Relaxed crystal structures

Gd3GaO6 (Cmc21), relaxed in HSE06:
{"group": "Cmc2_1", "cell": {"a": 8.99, "b": 11.276, "c": 5.477}, "sites": [["Gd", "8b", 0.1935, 0.1058, 0], ["Gd", "4a", 0, 0.3971, 0.9555], ["Ga", "4a", 0, 0.1928, 0.5333], ["O", "8b", 0.1558, 0.2627, 0.7061], ["O", "8b", 0.34, -0.0149, 0.2292], ["O", "4a", 0, 0.0411, 0.6694], ["O", "4a", 0, 0.2148, 0.2009]]}

Gd2BeO4 (Pnma), relaxed in r2SCAN:
{"group": "Pnma", "cell": {"a": 10.569, "b": 3.617, "c": 9.873}, "sites": [["Gd", "4c", 0.1158, 0.25, 0.5908], ["Gd", "4c", 0.0876, 0.25, 0.171], ["Be", "4c", 0.2003, 0.25, 0.8733], ["O", "4c", 0.0529, 0.25, 0.8532], ["O", "4c", 0.2833, 0.25, 0.7436], ["O", "4c", 0.2538, 0.25, 0.0169], ["O", "4c", 0.0148, 0.25, 0.3834]]}

Gd2BeO4 (P21/c), relaxed in r2SCAN:
{"group": "P2_1/n", "cell": {"a": 5.413, "b": 6.562, "c": 9.086, "beta": 94.82}, "sites": [["Gd", "4e", 0.2624, 0.3597, 0.5768], ["Gd", "4e", 0.2841, 0.9946, 0.3134], ["Be", "4e", 0.2366, 0.7859, 0.5838], ["O", "4e", 0.2887, 0.0233, 0.5678], ["O", "4e", 0.0189, 0.7468, 0.6918], ["O", "4e", 0.5027, 0.6641, 0.6329], ["O", "4e", 0.1574, 0.6706, 0.42]]}

Gd2BeO4 (Pnma), relaxed in r2SCAN:
{"group": "Pbnm", "cell": {"a": 4.921, "b": 11.194, "c": 6.746}, "sites": [["Gd", "4a", 0, 0, 0], ["Gd", "4c", 0.9863, 0.2782, 0.25], ["Be", "4c", 0.4259, 0.0972, 0.25], ["O", "4c", 0.752, 0.091, 0.25], ["O", "4c", 0.2145, 0.4532, 0.25], ["O", "8d", 0.2797, 0.1637, 0.051]]}

LaGd7Be4O16 (P1), relaxed in r2SCAN:
{"group": "P1", "cell": {"a": 5.431, "b": 6.602, "c": 9.089, "alpha": 90.38, "beta": 94.52, "gamma": 89.81}, "sites": [["La", "1a", 0.2624, 0.3597, 0.5768], ["Gd", "1a", 0.2462, 0.8535, 0.9141], ["Gd", "1a", 0.7388, 0.6399, 0.4094], ["Gd", "1a", 0.765, 0.1396, 0.0634], ["Gd", "1a", 0.2847, 0.9938, 0.3024], ["Gd", "1a", 0.2197, 0.4916, 0.1774], ["Gd", "1a", 0.7253, 0.0002, 0.6765], ["Gd", "1a", 0.7906, 0.5037, 0.8054], ["Be", "1a", 0.243, 0.7854, 0.573], ["Be", "1a", 0.2736, 0.2773, 0.9107], ["Be", "1a", 0.7598, 0.2128, 0.4044], ["Be", "1a", 0.7428, 0.7127, 0.0739], ["O", "1a", 0.2917, 0.0188, 0.5595], ["O", "1a", 0.2204, 0.5158, 0.9194], ["O", "1a", 0.7121, 0.9751, 0.4203], ["O", "1a", 0.7982, 0.4753, 0.0585], ["O", "1a", 0.0283, 0.7397, 0.6824], ["O", "1a", 0.5055, 0.2336, 0.8135], ["O", "1a", 0.9834, 0.2529, 0.2999], ["O", "1a", 0.521, 0.7498, 0.1802], ["O", "1a", 0.5137, 0.6715, 0.623], ["O", "1a", 1.0135, 0.1582, 0.8534], ["O", "1a", 0.5015, 0.3357, 0.3502], ["O", "1a", 0.0061, 0.8353, 0.1218], ["O", "1a", 0.1606, 0.6744, 0.4081], ["O", "1a", 0.3442, 0.1661, 0.073], ["O", "1a", 0.8222, 0.3256, 0.5711], ["O", "1a", 0.6651, 0.8234, 0.9104]]}

Gd2BeO4 (Pna21), relaxed in r2SCAN:
{"group": "Pna2_1", "cell": {"a": 6.521, "b": 9.155, "c": 5.328}, "sites": [["Gd", "4a", 0.3612, 0.5858, 0.2624], ["Gd", "4a", 0.9922, 0.3164, 0.2542], ["Be", "4a", 0.7906, 0.5892, 0.2726], ["O", "4a", 0.0311, 0.5647, 0.3214], ["O", "4a", 0.7352, 0.7034, 0.0511], ["O", "4a", 0.6939, 0.6478, 0.5312], ["O", "4a", 0.6635, 0.4334, 0.222]]}
